Relaxed surfaces of ScRhO3 (P21/c)

Miller indices refer to the conventional cell with roughly a = 7.6 Å, b = 7.5 Å, c = 10.4 Å, beta = 133.1°. A slab's termination, or an adsorbate's site, needn't be the most stable one. Unless it was free, the lattice is the bulk crystal's, which may come from another functional.

A (30-4) slab (120 O, 40 Rh and 40 Sc atoms), relaxed in r2SCAN:
200
Lattice="7.4504 0 0 0 24.1877 0 0 0 28.1815" pbc="T T F"
O 1.741 2.206 7.558
Rh 0.03 2.203 8.267
Rh 3.381 2.2 8.367
Sc 5.564 8.96 8.733
Sc 5.715 21.097 8.743
O 7.005 10.458 8.93
O 4.32 22.522 8.898
O 5.489 2.011 8.968
O 5.528 5.208 8.978
O 4.342 10.532 8.979
O 5.746 17.345 8.98
O 7.004 22.774 9.107
Sc 5.73 11.948 9.448
O 3.728 15.882 9.429
Sc 5.429 24.163 9.397
O 4.207 7.7 9.488
O 7.034 19.803 9.513
O 0.181 3.821 9.554
Rh 3.673 5.732 9.562
Rh 7.332 5.777 9.615
O 0.402 15.824 9.643
Rh 0.132 17.791 9.6
Rh 3.921 17.82 9.605
O 3.368 0.722 9.723
O 3.32 3.725 9.685
O 6.856 7.751 9.712
Sc 1.581 11.666 9.747
O 0.019 13.02 9.706
O 4.403 19.851 9.66
O 1.861 21.56 9.746
O 1.907 9.605 9.786
O 0.655 1.158 9.919
O 2.983 13.103 9.899
O 1.816 6.346 9.966
O 1.992 18.335 9.952
Sc 1.717 23.552 9.965
Sc 5.524 3.567 10.323
Sc 5.775 15.733 10.335
Sc 2.182 15.07 10.467
Rh 0.12 9.41 10.631
Rh 3.69 9.376 10.602
Rh 0.062 21.437 10.622
Rh 3.666 21.491 10.591
Sc 1.637 3.008 10.726
O 4.523 5.375 11.31
O 6.676 17.448 11.314
O 5.53 0.163 11.374
O 5.636 9.346 11.406
O 5.557 12.251 11.368
Sc 5.712 19.32 11.415
O 5.581 21.435 11.409
Sc 5.493 7.252 11.45
O 7.181 5.936 11.596
O 0.745 11.135 11.555
O 4.038 18.015 11.57
O 2.977 23.175 11.575
O 4.184 14.894 11.734
Rh 7.417 0.848 11.823
Rh 3.649 0.89 11.798
O 6.929 2.837 11.825
Rh 3.652 12.893 11.819
Rh 7.434 13.001 11.815
Sc 1.818 6.651 11.938
Sc 1.959 18.675 11.938
O 0.4 23.018 11.885
O 4.398 2.748 12.007
O 3.395 10.853 11.964
O 6.71 14.842 12.048
O 1.895 16.519 12.045
O 0.313 20.047 12.043
O 1.852 4.488 12.111
O 3.445 7.999 12.053
O 1.836 13.7 12.241
O 2.956 20.481 12.214
O 1.805 1.585 12.304
O 0.799 8.412 12.255
Rh 3.716 4.446 12.891
Sc 5.454 10.792 12.898
Rh 0.037 16.508 12.881
Rh 3.748 16.508 12.915
Sc 5.709 22.858 12.883
Rh 7.437 4.461 12.972
Sc 1.767 10.16 13.087
Sc 1.959 22.187 13.079
O 5.6 7.392 13.537
O 5.606 19.441 13.516
O 6.677 0.472 13.673
Sc 5.655 2.292 13.735
O 4.49 12.577 13.668
O 0.743 18.249 13.735
O 3.968 0.96 13.806
O 5.554 4.419 13.773
O 3.035 6.173 13.785
Sc 5.5 14.371 13.808
O 5.635 16.494 13.754
O 7.201 13.07 13.852
O 4.065 22.159 13.922
O 7.123 10.097 13.954
Rh 0.016 8.059 14.108
Rh 3.738 8.06 14.101
Rh 0.013 20.108 14.08
Rh 3.741 20.109 14.073
O 3.398 18.07 14.227
O 0.34 6.009 14.26
O 3.476 15.098 14.33
Sc 1.93 1.688 14.446
O 0.243 3.02 14.376
O 4.469 9.919 14.447
O 1.91 11.674 14.427
Sc 1.775 13.797 14.374
O 6.76 21.995 14.396
O 1.829 23.749 14.409
O 2.952 3.508 14.508
O 0.765 15.591 14.513
O 1.875 20.776 14.645
O 1.881 8.727 14.666
Sc 5.684 5.981 15.103
Sc 5.493 18.008 15.095
Rh 3.712 23.707 15.209
Sc 1.984 5.309 15.298
Rh 0.023 11.66 15.267
Rh 3.762 11.66 15.3
Sc 1.729 17.376 15.284
Rh 7.441 23.722 15.291
O 5.53 2.395 15.877
O 5.561 14.468 15.941
O 4.524 19.755 15.926
O 6.682 7.686 15.967
O 4.039 8.121 16.138
O 5.62 11.649 16.137
O 2.985 13.326 16.134
O 7.17 20.169 16.128
O 5.577 23.68 16.071
O 0.672 1.232 16.174
Sc 5.684 9.493 16.243
O 7.12 17.315 16.217
Sc 5.543 21.516 16.244
O 4.125 5.15 16.296
O 3.204 1.143 16.357
Rh 3.692 3.132 16.359
Rh 7.374 3.09 16.384
O 0.459 13.273 16.448
Rh 3.709 15.167 16.366
Rh 7.377 15.275 16.363
O 6.702 4.993 16.607
O 0.313 10.153 16.612
O 4.47 17.033 16.627
O 3.456 22.232 16.586
Sc 1.767 20.916 16.731
O 1.805 3.817 16.808
O 1.856 6.733 16.772
Sc 1.987 8.847 16.767
O 1.832 15.917 16.814
O 1.911 18.822 16.775
O 2.951 10.72 16.868
O 0.798 22.793 16.872
Sc 5.362 0.972 17.455
Rh 3.787 6.731 17.56
Rh 7.391 6.677 17.59
Rh 3.845 18.758 17.551
Rh 7.416 18.791 17.579
Sc 5.908 13.098 17.715
Sc 2.05 12.435 17.847
Sc 1.798 0.413 17.859
Sc 5.442 4.616 18.217
O 5.717 9.833 18.23
O 5.541 21.821 18.215
O 4.38 2.822 18.262
O 6.708 15.064 18.283
O 5.586 6.607 18.435
Sc 5.306 16.502 18.435
O 5.632 18.563 18.396
O 7.045 0.255 18.496
O 7.093 3.258 18.459
O 0.678 8.317 18.521
O 4.127 12.344 18.538
O 3.744 15.148 18.476
O 3.13 20.417 18.47
O 3.906 0.159 18.628
Rh 0.196 10.348 18.577
Rh 3.857 10.377 18.581
Rh 3.607 22.391 18.567
Rh 7.399 22.435 18.62
O 3.309 8.365 18.669
Sc 2.005 16.219 18.734
O 0.482 20.468 18.693
Sc 1.704 4.005 18.785
O 0.003 12.286 18.753
O 3.279 5.394 19.074
O 1.764 1.969 19.213
O 2.02 10.823 19.202
O 0.616 17.636 19.202
O 1.803 22.96 19.204
O 0.595 5.646 19.283
O 3.28 17.71 19.251
Sc 1.989 7.071 19.438
Sc 1.839 19.208 19.448
Rh 7.106 1.78 19.815
Rh 3.755 1.778 19.914
O 5.466 1.774 20.624

A (10-2) slab (48 O, 16 Rh and 16 Sc atoms), relaxed in r2SCAN with the first 34 atoms held:
80
Lattice="7.4504 0 0 0 10.9019 0 0 0 24.7187" pbc="T T F"
O 0.337 0.817 10.337
O 3.388 6.268 10.337
Sc 1.745 5.123 10.984
Sc 1.98 10.574 10.984
Sc 5.705 0.37 11.132
Rh 0 2.747 11.058
Rh 3.725 2.747 11.058
Sc 5.47 5.821 11.132
Rh 0 8.198 11.058
Rh 3.725 8.198 11.058
O 1.862 3.161 11.806
O 7.113 4.676 11.779
O 1.863 8.612 11.806
O 4.062 10.127 11.779
O 4.459 4.315 12.122
O 6.717 9.766 12.122
O 6.699 1.627 12.596
O 4.477 7.078 12.596
O 1.85 0.436 12.886
O 1.875 5.887 12.886
O 3.994 1.936 12.951
O 7.182 7.387 12.951
Sc 5.656 3.138 13.537
Sc 5.52 8.589 13.537
Rh 0 0.042 13.631
Rh 3.725 0.042 13.631
Rh 0 5.493 13.631
Rh 3.725 5.493 13.631
Sc 1.931 2.398 13.726
Sc 1.794 7.849 13.726
O 0.269 3.6 14.312
O 3.457 9.051 14.312
O 5.575 5.1 14.376
O 5.601 10.551 14.376
O 3.968 1.898 7.587
O 7.208 7.349 7.587
O 1.802 0.499 7.755
O 1.923 5.949 7.755
O 7.217 2.142 7.852
O 3.958 7.593 7.852
Sc 1.931 2.466 8.403
Sc 5.422 2.964 8.438
Sc 1.794 7.917 8.403
Sc 5.754 8.415 8.438
Rh 0.012 0.25 8.521
Rh 3.615 0.168 8.536
Rh 0.11 5.619 8.536
Rh 3.713 5.701 8.521
O 5.655 5.096 9.1
O 5.52 10.547 9.1
O 3.409 3.765 9.253
O 0.316 9.216 9.253
O 0.784 3.898 9.545
O 2.941 9.349 9.545
O 2.891 1.268 9.999
O 0.834 6.719 9.999
O 5.572 2.316 10.339
O 5.604 7.767 10.339
O 2.858 4.036 14.664
O 0.868 9.487 14.664
O 0.749 1.243 15.106
O 2.976 6.694 15.106
O 3.319 1.089 15.374
O 0.406 6.54 15.374
O 5.648 2.395 15.627
O 5.528 7.846 15.627
Rh 0.149 2.95 16.138
Rh 3.749 3.026 16.082
Rh 3.576 8.401 16.138
Rh 7.427 8.477 16.082
Sc 5.4 0.281 16.263
Sc 1.928 5.24 16.276
Sc 5.775 5.732 16.263
Sc 1.797 10.691 16.276
O 1.948 3.252 16.896
O 4.03 4.893 16.868
O 1.778 8.703 16.896
O 7.146 10.344 16.868
O 7.301 4.701 17.046
O 3.875 10.152 17.046

A (110) slab (72 O, 24 Rh and 24 Sc atoms), relaxed in r2SCAN with the first 44 atoms held:
120
Lattice="10.293 0 0 5.1016 9.2314 0 0 0 28.0974" pbc="T T F"
Rh 2.596 1.397 11.849
Rh 7.742 1.397 11.849
Rh 5.146 6.013 11.849
Rh 10.293 6.013 11.849
O 12.152 5.267 12.297
O 6.665 4.732 12.357
Sc 5.26 3.064 12.61
O 5.888 7.742 12.619
O 11.035 7.763 12.634
O 0.71 1.126 12.675
Sc 10.407 3.174 12.69
O 8.775 9.116 12.675
O 6.213 1.335 13.207
Sc 12.943 7.216 13.16
O 13.581 9.221 13.202
O 3.347 2.66 13.278
O 8.494 2.659 13.278
Sc 7.796 7.405 13.299
O 9.628 5.109 13.54
O 4.125 5.679 13.579
Rh 2.596 4.404 14.049
Rh 7.742 4.404 14.049
Rh 5.146 9.019 14.049
Rh 10.293 9.019 14.049
O 11.36 3.129 14.519
O 5.856 3.699 14.557
Sc 7.688 1.402 14.798
O 6.99 6.148 14.819
O 12.137 6.148 14.819
Sc 2.542 1.592 14.937
O 9.271 7.472 14.891
O 7.005 8.818 14.895
Sc 5.077 5.633 15.407
O 4.482 7.681 15.423
O 11.811 8.923 15.423
O 4.449 1.045 15.464
O 9.596 1.065 15.479
Sc 10.224 5.743 15.488
O 8.819 4.075 15.74
O 3.333 3.54 15.8
Rh 5.191 2.794 16.248
Rh 10.338 2.794 16.248
Rh 7.742 7.41 16.248
Rh 12.889 7.41 16.248
Rh 5.363 0.03 7.791
Rh 0.264 0.087 7.818
O 6.631 7.922 7.881
O 11.744 7.923 7.874
O 5.698 1.844 8.113
O 10.929 1.883 8.083
Sc 10.456 6.175 8.417
Sc 5.243 6.218 8.5
O 8.581 3.352 8.613
O 6.022 4.448 8.59
O 8.539 6.108 8.734
O 3.379 3.26 8.804
O 11.242 4.513 8.829
O 13.588 6.009 8.851
Sc 2.461 1.606 9.129
Sc 7.606 1.73 9.065
O 14.692 8.308 9.113
O 8.986 9.135 9.052
Rh 10.245 3.005 9.632
Rh 7.665 7.677 9.596
Rh 12.817 7.69 9.599
Rh 5.129 2.988 9.654
Sc 7.649 4.728 10.035
Sc 12.843 4.659 10.184
O 6.251 6.388 10.21
O 10.986 6.958 10.177
O 6.897 0.186 10.42
O 9.231 1.433 10.449
O 1.744 0.134 10.457
O 6.923 2.811 10.637
O 1.625 2.849 10.843
O 4.435 1.638 10.998
O 9.524 4.253 11.044
Sc 10.061 8.805 11.014
O 4.408 4.279 11.07
Sc 4.959 8.968 11.169
O 13.881 7.332 11.309
O 8.569 7.012 11.356
O 7.051 2.103 16.667
O 1.537 1.489 16.757
O 11.103 4.559 17.043
Sc 5.24 9.033 17.041
O 5.825 4.538 17.084
O 3.595 5.878 17.1
O 11.034 7.178 17.115
Sc 10.41 9.14 17.098
O 8.641 5.967 17.323
Sc 7.746 4.031 17.514
Sc 2.703 4.011 17.643
O 6.178 7.266 17.573
O 8.486 8.643 17.72
O 13.59 8.743 17.678
O 4.389 2.1 17.943
O 9.403 2.48 18.005
Rh 7.785 1.349 18.433
Rh 2.626 1.172 18.468
Rh 4.997 5.79 18.574
Rh 10.208 5.948 18.571
O 6.173 0.245 18.953
O 0.961 0.226 19.08
Sc 7.336 7.704 19.286
O 1.766 2.712 19.36
O 7.143 3.039 19.366
O 3.655 4.519 19.38
Sc 13.062 8.093 19.593
Sc 5.17 1.814 19.714
O 6.685 5.774 19.702
Sc 10.16 1.94 19.788
O 11.687 6.47 19.848
O 4.381 7.13 19.8
Rh 11.882 4.593 19.974
Rh 8.374 4.798 19.978
O 9.057 6.67 19.992
O 3.624 0.707 20.134
O 8.586 0.717 20.192
O 10.059 3.896 20.573

A (101) slab (72 O, 24 Rh and 24 Sc atoms), relaxed in r2SCAN with the first 48 atoms held:
120
Lattice="7.4504 0 0 0 16.3311 0 0 0 25.7301" pbc="T T F"
O 7.182 5.368 10.923
O 2.992 7.671 10.885
O 5.601 12.313 10.903
O 0.337 8.113 11.115
Sc 5.656 0.678 11.314
O 4.477 5.133 11.331
Sc 5.705 9.01 11.279
O 5.588 2.742 11.409
O 0.752 12.975 11.934
O 1.862 15.366 11.856
Sc 1.931 1.099 11.951
Sc 1.98 9.098 11.986
O 4.062 9.995 12.15
O 3.457 12.74 12.342
O 1.875 5.796 12.362
O 6.717 10.438 12.38
Rh 0 6.628 12.491
Rh 3.725 6.628 12.491
Rh 0 14.794 12.491
Rh 3.725 14.794 12.491
O 3.994 0.517 12.641
O 0.734 2.819 12.603
O 5.575 7.461 12.621
O 3.388 3.261 12.833
O 6.699 0.282 13.048
Sc 5.47 4.159 12.997
Sc 5.52 12.158 13.031
O 5.588 14.222 13.127
O 1.863 10.515 13.574
Sc 1.745 4.247 13.704
O 2.974 8.123 13.652
Sc 1.794 12.578 13.669
O 7.113 5.144 13.868
O 1.85 0.944 14.08
O 4.459 5.586 14.097
O 0.269 7.889 14.059
Rh 0 1.777 14.209
Rh 3.725 1.777 14.209
Rh 0 9.943 14.209
Rh 3.725 9.943 14.209
O 5.601 2.61 14.338
O 2.992 14.299 14.321
O 7.182 11.996 14.359
O 0.337 14.741 14.55
Sc 5.656 7.307 14.749
Sc 5.705 15.638 14.714
O 5.588 9.37 14.845
O 4.477 11.762 14.766
O 3.728 1.388 7.448
O 0.44 1.716 7.831
Sc 5.707 2.43 8.078
Sc 2.269 2.425 8.431
O 1.803 8.824 8.541
O 0.354 6.403 8.611
O 4.127 3.589 8.804
Sc 2.012 10.817 8.764
O 3.532 6.233 8.866
O 1.942 15.632 8.874
Rh 3.768 0.12 8.958
O 6.66 3.88 8.967
Rh 0.193 0.166 9.067
Rh 3.678 8.219 9.148
O 0.698 12.449 9.113
O 5.67 0.837 9.221
Rh 0.019 8.197 9.177
O 3.9 10.269 9.164
O 3.432 13.019 9.408
Sc 5.441 5.494 9.496
O 6.752 10.021 9.644
O 5.566 7.603 9.709
Sc 5.331 13.852 9.75
Sc 1.782 5.93 9.944
O 1.846 3.848 10.01
Sc 1.657 13.963 10.111
O 3.015 1.495 10.198
O 7.092 14.891 10.384
O 4.404 15.32 10.648
O 0.243 1.265 10.666
Rh 7.43 3.345 10.747
O 1.853 10.69 10.745
Rh 3.727 3.332 10.77
Rh 0.007 11.47 10.772
Rh 3.726 11.521 10.78
O 1.82 5.675 15.287
O 0.595 3.277 15.407
O 3.104 3.308 15.392
Sc 1.906 7.678 15.407
Sc 1.973 15.671 15.378
O 3.994 0.226 15.497
O 6.656 0.773 15.83
O 1.897 12.508 15.823
Rh 3.738 5.163 15.896
Rh 7.347 5.156 15.881
Rh 3.768 13.266 15.939
O 5.589 14.04 15.939
O 3.956 7.194 16.023
O 0.785 9.495 16.013
Rh 7.439 13.241 15.958
O 3.397 9.945 16.286
O 5.555 4.56 16.504
O 6.731 6.901 16.483
Sc 5.46 10.828 16.567
Sc 5.686 2.561 16.734
O 1.818 0.661 16.912
Sc 1.854 2.619 16.976
Sc 1.674 11.008 17.005
O 7.235 11.677 17.296
O 3.418 14.678 17.372
Rh 3.782 0.341 17.455
O 1.853 7.649 17.498
Rh 3.73 8.432 17.52
Rh 7.419 8.437 17.481
Rh 7.371 0.235 17.58
O 4.422 12.259 17.591
O 0.004 14.532 17.573
O 3.888 2.345 17.725
O 7.392 2.302 17.842
O 5.572 9.166 17.776
Sc 5.421 14.128 17.932
O 5.526 16.173 18.241
